Relaxed point defects in Nb2C (P-3m1)

Each is one defect in a periodic cell, named by the atoms that it adds and removes. Nearby atoms may have rearranged, and its site needn't be the most stable one. Unless it was free, the lattice is the bulk crystal's, which may come from another functional.

Al in place of one Nb atom (AlC18Nb35), relaxed in r2SCAN:
54
Lattice="-9.3998 0 0 4.6999 -8.1405 0 0 0 9.9658" pbc="T T T"
C -1.57 -8.139 0.003
C 1.57 -8.139 0.003
C 0 -5.43 0.008
C -7.83 -2.712 0.008
C -4.7 -2.717 0.003
C -1.57 -2.712 0.008
Nb -1.599 -6.328 1.241
Nb 1.599 -6.328 1.241
Nb -6.253 -3.648 1.241
Nb -3.147 -3.648 1.241
Nb -7.853 -0.878 1.241
Nb -4.7 -0.904 1.238
Nb -1.547 -0.878 1.241
Al -4.7 -6.331 1.308
Nb 0 -3.618 1.254
Nb -3.133 -7.236 3.725
Nb 0 -7.23 3.734
Nb 3.133 -7.236 3.725
Nb -4.7 -4.523 3.725
Nb -1.566 -4.522 3.741
Nb 1.566 -4.522 3.741
Nb -6.272 -1.812 3.734
Nb -3.128 -1.812 3.734
Nb 0 -1.81 3.741
C -4.7 -8.138 4.983
C -1.569 -8.139 4.974
C 1.569 -8.139 4.974
C -6.264 -5.428 4.983
C -3.136 -5.428 4.983
C 0 -5.43 4.985
C -7.83 -2.712 4.985
C -4.7 -2.716 4.974
C -1.57 -2.712 4.985
Nb -4.7 -6.331 6.227
Nb -1.572 -6.333 6.228
Nb 1.572 -6.333 6.228
Nb -6.263 -3.622 6.228
Nb -3.137 -3.622 6.228
Nb 0 -3.618 6.23
Nb -7.834 -0.899 6.228
Nb -4.7 -0.904 6.22
Nb -1.565 -0.899 6.228
Nb -3.155 -7.223 8.735
Nb 0 -7.234 8.727
Nb 3.155 -7.223 8.735
Nb -4.7 -4.548 8.735
Nb -1.558 -4.517 8.712
Nb 1.558 -4.517 8.712
Nb -6.268 -1.81 8.727
Nb -3.131 -1.81 8.727
Nb 0 -1.819 8.712
C -3.108 -5.412 9.95
C 3.108 -5.412 9.95
C 0 -0.029 9.95

Al in place of one C atom (AlC17Nb36), relaxed in r2SCAN:
54
Lattice="-9.3998 0 0 4.6999 -8.1405 0 0 0 9.9658" pbc="T T T"
Al -4.694 -8.137 0.001
C -1.542 -8.138 0.001
C 1.554 -8.138 0.001
C -6.27 -5.408 0.003
C -3.119 -5.408 0.001
C 0.005 -5.424 0.013
C -7.818 -2.727 0.003
C -1.571 -2.726 0.001
Nb -1.568 -6.332 1.245
Nb 1.579 -6.333 1.246
Nb -6.254 -3.611 1.248
Nb -3.135 -3.611 1.247
Nb 0.005 -3.607 1.246
Nb -4.694 -0.91 1.247
Nb -4.694 -6.151 1.368
Nb -7.674 -0.99 1.368
Nb -1.714 -0.99 1.367
Nb -3.129 -7.233 3.749
Nb 0.004 -7.246 3.716
Nb 3.136 -7.233 3.749
Nb -1.573 -4.514 3.716
Nb 1.581 -4.514 3.716
Nb 0.004 -1.808 3.749
Nb -4.696 -4.506 3.764
Nb -6.251 -1.814 3.764
Nb -3.142 -1.814 3.763
C 0.004 -5.425 4.945
C -4.696 -8.138 4.985
C -1.559 -8.138 4.985
C 1.567 -8.138 4.984
C -6.264 -5.422 4.985
C -3.128 -5.422 4.984
C -7.827 -2.714 4.985
C -4.696 -2.711 5.024
C -1.565 -2.714 4.984
Nb -4.696 -6.328 6.22
Nb -1.551 -6.322 6.205
Nb 1.558 -6.322 6.206
Nb 0.004 -3.63 6.206
Nb -7.828 -0.903 6.22
Nb -1.564 -0.903 6.22
Nb -6.273 -3.622 6.254
Nb -3.119 -3.622 6.253
Nb -4.696 -0.89 6.253
Nb -2.974 -7.144 8.601
Nb 2.985 -7.144 8.602
Nb 0.006 -1.984 8.602
Nb 0.005 -7.224 8.722
Nb -4.695 -4.528 8.724
Nb -1.554 -4.524 8.722
Nb 1.565 -4.524 8.723
Nb -6.268 -1.802 8.724
Nb -3.121 -1.802 8.723
C -4.695 -2.711 9.957
